Relaxed structures from a DFT study of an O vacancy near the interface of monoclinic HfO2(001) on amorphous SiO2

They can include metastable forms and reference structures, such as a clean host or a free molecule. Learned potentials proposed many of the starting structures, and made any amorphous part.

A periodic cell (Hf100O355Si78, charge -2), relaxed in HSE06:
533
Lattice="11.5873 11.5557 0 -11.3424 11.5557 0 0 0 26.6217" pbc="T T T"
O -8.073 11.252 0.008
O 0.676 15.611 0.048
O -0.655 1.64 0.144
O 2.913 8.57 0.144
O -3.498 8.835 0.109
O 7.926 8.78 0.083
O 3.48 11.302 0.103
O -0.827 13.356 0.11
O 2.979 20.158 0.069
O 0.494 4.121 0.174
O 1.19 6.731 0.235
O 1.276 18.266 0.18
O -5.091 15.746 0.29
O 6.293 15.708 0.325
O 0.618 9.32 0.501
O 2.933 13.84 0.521
O -1.626 16.874 0.489
O 0.709 20.845 0.527
O -1.844 5.329 0.598
O -3.943 11.841 0.626
O 7.666 11.828 0.647
O -6.004 7.034 0.75
Hf -5.862 11.437 0.706
Hf 5.784 11.425 0.681
O 5.366 6.956 0.971
Hf -1.441 9.01 0.975
Hf 3.68 18.348 0.951
Hf -1.346 20.576 0.964
Hf 3.447 6.685 1.121
Hf 0.918 13.771 1.23
Hf -3.479 16.061 1.231
Hf -3.697 4.497 1.279
Hf 1.07 2.285 1.393
Hf -2.265 12.348 1.403
Hf 9.385 12.384 1.39
Hf 4.866 14.749 1.399
Hf -9.057 10.106 1.528
Hf -6.427 14.859 1.528
Hf 0.134 5.593 1.639
Hf 2.447 10.084 1.57
Hf 0.268 17.138 1.581
Hf -4.635 8.001 1.685
Hf 6.809 7.986 1.677
O -10.143 11.821 1.798
O 1.348 11.859 1.783
O -2.96 14.246 1.791
O 8.498 14.257 1.798
O 3.76 16.46 1.768
O -5.568 9.74 1.893
O 5.871 9.754 1.892
O -0.776 7.393 2.049
O -0.71 18.907 1.993
O -1.337 10.694 2.394
O 10.157 10.696 2.378
O -5.806 13.036 2.377
O 5.622 13.008 2.365
O -3.546 17.776 2.413
O -3.727 6.18 2.493
O -8.46 13.986 2.535
O 1.045 15.334 2.539
O -8.159 8.376 2.553
O 3.321 8.387 2.621
O 0.846 3.904 2.655
O 1.936 6.21 2.741
O -2.835 8.671 2.718
O 8.624 8.7 2.711
O -7.536 11.018 2.672
O -0.489 13.292 2.745
O -0.592 1.76 2.787
O 3.865 10.976 2.814
O -4.852 15.637 2.794
O 6.45 15.571 2.841
O 1.824 17.836 2.807
O 3.681 14.412 3.231
O -1.024 16.665 3.208
O -1.18 5.152 3.263
O 1.26 9.717 3.267
O -3.204 12.126 3.29
O 8.334 12.144 3.284
O 1.395 21.282 3.28
O -5.585 7.597 3.492
Hf 2.818 4.367 3.564
O 5.976 7.643 3.56
Hf 0.356 11.534 3.642
Hf -1.961 6.991 3.728
Hf -6.627 9.397 3.719
Hf -11.101 11.554 3.656
Hf 7.304 13.842 3.686
Hf -4.246 13.855 3.72
Hf 2.752 16.177 3.691
Hf -1.859 18.535 3.688
Hf 4.863 9.374 3.764
Hf -7.405 12.79 3.901
Hf 4.107 12.618 4.039
Hf 1.824 7.884 4.15
Hf -2.796 10.317 4.091
Hf 8.683 10.325 4.08
Hf -0.493 14.903 4.146
Hf 1.899 19.497 4.12
Hf -0.585 3.377 4.177
Hf -5.142 5.71 4.183
Hf -5.07 17.268 4.163
O -9.413 12.321 4.441
O 2.07 12.347 4.42
O -2.608 3.062 4.525
O 4.276 5.497 4.483
O -4.797 10.024 4.46
O 6.673 10.096 4.455
O -2.484 14.587 4.516
O 4.451 16.949 4.484
O -0.207 7.552 4.574
O -0.114 19.114 4.559
O -0.914 10.562 5.041
O 10.549 10.552 5.048
O 6.003 12.897 5.041
O 1.313 3.616 5.141
O -3.25 5.957 5.141
O -7.824 8.253 5.145
O -5.464 12.84 5.068
O 1.429 15.195 5.096
O -3.138 17.498 5.094
O 3.674 8.279 5.185
O -7.094 10.718 5.324
O -0.181 13.027 5.341
O -0.321 1.476 5.369
O -2.487 8.394 5.382
O 4.398 10.745 5.368
O -4.734 15.362 5.376
O 6.732 15.361 5.405
O 2.192 17.629 5.408
O -2.39 19.947 5.364
O 2.023 6.175 5.493
O -7.784 13.671 5.809
O 1.382 9.004 5.904
O -3.179 11.303 5.923
O 8.295 11.319 5.929
O 3.727 13.618 5.906
O -0.842 15.954 5.944
O 1.487 20.532 5.919
O -0.966 4.417 5.976
O -5.508 6.614 6.055
O 5.956 6.582 6.068
Hf 1.584 1.752 6.274
Hf -0.582 8.627 6.332
Hf -5.201 10.988 6.262
Hf 6.303 10.984 6.299
Hf 1.72 13.304 6.275
Hf -2.861 15.623 6.322
Hf -0.489 20.186 6.323
Hf -2.975 4.075 6.35
Hf 3.909 6.372 6.378
Hf 4.053 17.933 6.363
Hf -6.051 14.318 6.645
Hf -8.353 9.675 6.717
Hf 3.116 9.672 6.747
Hf -1.439 11.982 6.696
Hf 10.035 11.986 6.713
Hf 5.449 14.329 6.715
Hf 0.791 5.077 6.777
Hf -3.759 7.369 6.795
Hf 0.894 16.63 6.771
Hf -3.647 18.91 6.765
O 4.348 4.537 7.125
O -4.744 9.137 7.107
O 6.715 9.134 7.096
O -9.315 11.458 7.061
O 2.15 11.463 7.053
O -2.366 13.803 7.128
O 9.097 13.807 7.149
O 4.49 16.106 7.145
O -0.028 18.419 7.229
O -0.148 6.873 7.257
O -0.58 10.291 7.64
O -0.463 21.842 7.647
O 1.648 3.365 7.738
O -5.139 12.628 7.651
O 6.336 12.626 7.665
O 1.776 14.925 7.709
O -2.894 5.671 7.79
O -7.463 7.976 7.758
O 3.997 7.976 7.783
O -2.768 17.228 7.75
O -6.679 10.536 7.919
O 4.797 10.534 7.943
O 0.231 12.855 7.949
O 0.104 1.295 7.969
O -2.11 8.204 8.043
O -4.321 15.196 7.972
O 7.147 15.195 8.006
O 2.572 17.488 8.034
O -1.987 19.759 8.031
O 2.456 5.918 8.069
O 2.003 9.309 8.508
O -2.516 11.646 8.513
O 8.945 11.646 8.527
O -7.096 13.973 8.483
O 4.404 14 8.542
O 2.133 20.864 8.502
O -0.312 4.718 8.634
O -0.188 16.27 8.609
O -4.805 7.044 8.686
O 6.67 7.046 8.677
Hf -5.797 8.82 8.921
Hf 5.672 8.813 8.933
Hf -10.368 11.118 8.872
Hf 1.089 11.122 8.867
Hf -3.443 13.437 8.871
Hf 8.039 13.44 8.903
Hf 3.323 4.202 8.96
Hf 3.443 15.775 8.962
Hf -1.112 18.075 9.049
Hf -1.226 6.52 9.066
Hf -2.088 9.846 9.345
Hf 9.381 9.842 9.349
Hf -6.639 12.166 9.261
Hf 4.829 12.166 9.282
Hf 0.164 2.905 9.373
Hf -4.363 5.219 9.437
Hf 0.28 14.457 9.36
Hf -4.241 16.766 9.402
Hf 2.608 19.124 9.436
Hf 2.494 7.56 9.45
O -4.071 9.538 9.732
O 7.396 9.542 9.734
O -8.631 11.809 9.681
O 2.833 11.816 9.672
O -1.826 2.445 9.886
O 0.532 7.112 9.934
O -1.707 13.998 9.858
O -6.244 16.452 9.851
O 5.217 16.459 9.864
O 0.646 18.672 9.914
O -0.212 10.141 10.199
O -4.76 12.4 10.242
O -0.09 21.692 10.204
O 2.022 3.184 10.319
O 6.71 12.407 10.258
O 2.141 14.74 10.303
O -2.508 5.391 10.421
O -7.049 7.743 10.386
O 4.428 7.744 10.393
O -2.384 16.926 10.366
O -6.327 10.232 10.505
O 5.143 10.234 10.516
O 0.59 12.554 10.547
O -4.012 14.85 10.51
O 7.46 14.857 10.54
O 0.472 0.996 10.56
O 2.838 5.601 10.644
O 2.949 17.159 10.628
O -1.767 7.914 10.745
O -1.654 19.461 10.741
O -7.025 13.202 11.047
O 2.111 8.843 11.111
O -2.496 10.955 11.136
O 8.971 10.957 11.142
O 4.442 13.184 11.073
O 2.225 20.402 11.104
O -0.093 15.436 11.242
O -0.21 3.88 11.266
O -4.757 6.134 11.525
Hf -9.015 12.774 11.522
Hf 2.445 12.768 11.52
O -4.621 17.686 11.516
Hf -2.244 3.636 11.591
Hf 4.718 5.927 11.61
Hf -4.403 10.455 11.594
Hf 7.064 10.463 11.6
Hf -2.131 15.19 11.554
Hf 4.826 17.493 11.613
Hf 0.118 8.252 11.712
Hf 0.231 19.81 11.702
Hf -0.71 11.535 11.82
Hf 10.757 11.536 11.831
Hf -5.212 13.758 11.773
Hf 6.253 13.764 11.793
Hf -7.621 9.476 11.884
Hf 3.852 9.472 11.894
Hf 1.56 4.595 12.029
Hf 1.675 16.149 12.015
Hf -3.049 7.032 12.38
O -3.93 8.763 12.383
O 7.528 8.771 12.392
O 3.023 11.148 12.353
O -8.437 11.153 12.357
Hf -2.937 18.595 12.39
O -6.323 15.42 12.476
O 5.13 15.416 12.492
O 1.467 6.876 12.577
O 1.576 18.432 12.562
O -0.444 9.844 12.71
O -0.325 21.395 12.712
O -1.705 13.206 12.785
O 9.756 13.203 12.809
O 2.659 14.45 12.844
O 2.55 2.897 12.858
O -4.142 12.232 12.866
O 7.32 12.232 12.881
O -7.475 7.726 12.999
O 4.01 7.717 12.998
O -3.725 14.632 13.02
O 7.735 14.63 13.048
O -2.106 4.937 13.108
O -6.01 10.51 13.081
O 5.452 10.508 13.088
O -2.001 16.512 13.056
O -0.978 7.07 13.189
O -10.659 12.205 13.169
O 0.803 12.202 13.158
O -0.863 18.633 13.197
O 3.299 5.392 13.267
O 3.405 16.955 13.259
Si -7.332 14.68 13.535
Si 4.115 14.666 13.536
Si 2.728 6.881 13.582
O -6.558 13.166 13.591
O 4.894 13.159 13.608
Si -3.095 13.265 13.622
Si 8.365 13.261 13.647
O 0.592 16.337 13.641
Si 2.828 18.443 13.578
O 0.486 4.785 13.664
Si -0.868 5.581 13.947
Si -0.766 17.128 13.92
Si -6.314 11.617 14.22
Si 5.143 11.609 14.231
O 1.604 9.807 14.265
O 1.712 21.365 14.277
O -3.403 6.92 14.368
O -3.284 18.475 14.379
Si -10.655 11.267 14.471
Si 0.811 11.259 14.458
O -7.395 15.106 15.047
O 4.011 15.085 15.049
O 2.321 7.393 15.065
O -0.687 10.985 15.069
O 10.771 11.001 15.067
O -7.551 11.082 15.069
O 3.914 11.058 15.081
O 2.409 18.948 15.061
O -3.145 13.241 15.246
O 8.307 13.233 15.272
O -5.208 11.804 15.372
O 6.248 11.796 15.383
Si 1.62 8.779 15.528
O -0.972 16.872 15.512
Si 1.734 20.343 15.543
O -1.035 5.382 15.554
O -2.502 9.073 15.602
O 8.963 9.082 15.578
O -9.852 11.935 15.736
O 1.614 11.94 15.716
Si -3.257 7.631 15.784
Si -3.107 19.188 15.793
O 0.074 8.606 15.938
Si -1.102 9.733 16.018
O 0.198 20.203 16.004
Si -0.997 21.316 16.027
Si -4.44 12.93 16.218
Si 6.998 12.932 16.23
Si -8.569 11.115 16.302
Si 2.882 11.113 16.301
O -4.714 7.846 16.429
O 6.104 14.282 16.438
O 6.795 7.806 16.485
O -5.334 14.276 16.461
Si -6.722 15.128 16.498
Si 4.712 15.126 16.486
O -8.983 9.578 16.67
O 2.448 9.582 16.677
O 4.798 5.135 16.844
O 4.884 16.696 16.801
O -2.482 6.83 16.993
Si -1.081 17.338 17.049
O -2.274 18.418 16.983
Si -1.227 5.824 17.093
O -1.178 10.272 17.521
O 10.2 10.329 17.513
O -7.828 14.498 17.478
O 3.63 14.5 17.497
O 0.318 18.004 17.512
O 0.099 6.585 17.621
O -7.942 11.857 17.578
O 3.504 11.859 17.578
O -6.897 7.684 17.692
O 4.569 7.693 17.664
O -4.089 12.3 17.662
O 7.307 12.319 17.693
Si -5.39 8.304 17.803
Si 6.081 8.284 17.832
O -5.161 9.892 17.889
O 6.326 9.87 17.902
Si 4.172 6.143 17.951
Si 4.331 17.678 17.967
O 2.583 5.998 18.07
O -1.438 4.646 18.233
O -1.343 16.186 18.202
O 2.761 17.5 18.202
Si -8.265 13.237 18.369
Si 3.18 13.235 18.373
O 1.506 1.708 18.703
Si -4.406 11.073 18.698
Si 7.019 11.078 18.722
O 1.609 13.263 18.707
Si 1.189 6.364 18.781
Si 1.307 17.867 18.773
Si -1.379 10.547 19.082
Si 10.045 10.592 19.082
O -4.805 7.693 19.199
O 4.865 5.686 19.332
O 6.595 7.669 19.256
O 5.14 17.191 19.274
O -2.979 10.65 19.353
O 8.452 10.712 19.393
O 10.858 11.931 19.443
O -0.595 11.9 19.457
O 1.378 19.24 19.592
Si -0.742 4.362 19.705
O 0.667 5.163 19.725
O 1.356 7.7 19.654
O -7.341 13.301 19.673
O 4.083 13.286 19.692
Si -0.675 15.897 19.683
O 0.727 16.706 19.735
Si 0.394 1.45 19.857
O -5.457 11.441 19.856
O 5.927 11.389 19.866
Si 0.499 13.005 19.862
O -0.634 20.934 19.922
O -0.427 2.82 20.022
O -0.697 9.359 19.951
O -0.351 14.357 20.001
Si -5.303 6.432 20.078
Si 6.065 6.409 20.125
O -4.053 16.951 20.338
O -4.052 5.474 20.354
O -9.674 10.083 20.379
Si 0.751 8.899 20.525
O 1.834 10.114 20.474
Si 0.812 20.444 20.477
Si -6.51 12.346 20.67
Si 4.935 12.354 20.688
O -1.653 4.86 20.947
O -1.626 16.367 20.902
O -10.14 12.502 21.185
O 1.304 12.543 21.21
O -7.649 11.475 21.449
O -5.998 6.829 21.494
Si -9.246 11.168 21.519
O 5.963 13.29 21.491
Si -3.115 5.018 21.588
O 5.431 6.787 21.573
Si 2.201 11.231 21.603
O 3.802 11.559 21.566
O -5.557 13.262 21.573
Si -3.081 16.527 21.558
O 5.373 15.76 22.001
O 0.647 20.002 22.026
O 0.585 8.458 22.075
O -6.183 15.725 22.075
O -3.652 15.128 22.192
O 7.889 15.146 22.154
Si 6.387 14.556 22.379
Si -5.15 14.531 22.467
Si 5.168 17.262 22.584
Si 5.007 5.67 22.675
O -3.153 6.185 22.731
O -3.075 17.731 22.663
O -9.661 10.492 22.935
O 1.722 10.6 23.035
O 3.674 17.373 23.117
O 3.55 5.887 23.272
Si 0.77 9.312 23.437
Si 0.866 20.877 23.379
O -5.455 5.849 23.868
O 6.201 13.998 23.892
O -5.307 17.31 23.917
O -0.556 21.45 23.854
Si -4.063 6.618 24.026
O -0.676 9.773 23.963
O -5.299 13.981 23.986
Si -3.94 18.13 23.994
O 7.065 8.125 24.248
O -4.347 8.18 24.271
O -1.169 12.22 24.327
O 1.862 16.156 24.348
O 1.626 4.813 24.442
O 8.278 10.333 24.439
O 10.107 12.311 24.389
O -7.706 12.724 24.444
O -0.109 14.515 24.425
O -0.001 2.839 24.52
O -3.177 10.408 24.493
O 1.385 8.405 24.62
O 3.68 12.963 24.604
Si 3.354 16.694 24.565
O 1.407 19.955 24.586
Si 3.178 5.103 24.657
O -0.571 17.051 24.73
O -0.857 5.31 24.814
Si -1.646 10.742 24.802
Si 9.781 10.769 24.759
O -7.338 15.285 24.782
Si -6.621 13.864 24.919
Si 4.957 13.962 24.904
O 4.304 15.424 24.91
O -10.266 11.987 25.117
Si 0.48 15.882 25.064
Si -0.242 1.407 25.194
Si 0.331 4.272 25.173
Si -0.227 13.14 25.219
Si -4.188 9.429 25.319
Si 7.275 9.374 25.277
O -3.126 17.585 25.279
O -3.334 6.04 25.352
Si -8.756 12.362 25.645
O -5.515 10.208 25.747
O 5.98 10.206 25.712
O 1.282 12.621 25.68
O 3.565 17.724 25.726
Si -1.588 17.786 25.742
Si -1.781 6.169 25.811
O 3.509 5.938 25.951
O -1.283 7.668 26.018
Si 2.916 12.628 26.001
O -1.159 19.298 25.966
Si 1.412 8.202 26.222
Si 1.471 19.756 26.186
O -1.495 10.743 26.415
O 9.958 10.699 26.372
O 5.372 13.378 26.372
O -6.291 13.411 26.455
O -9.042 13.714 26.479
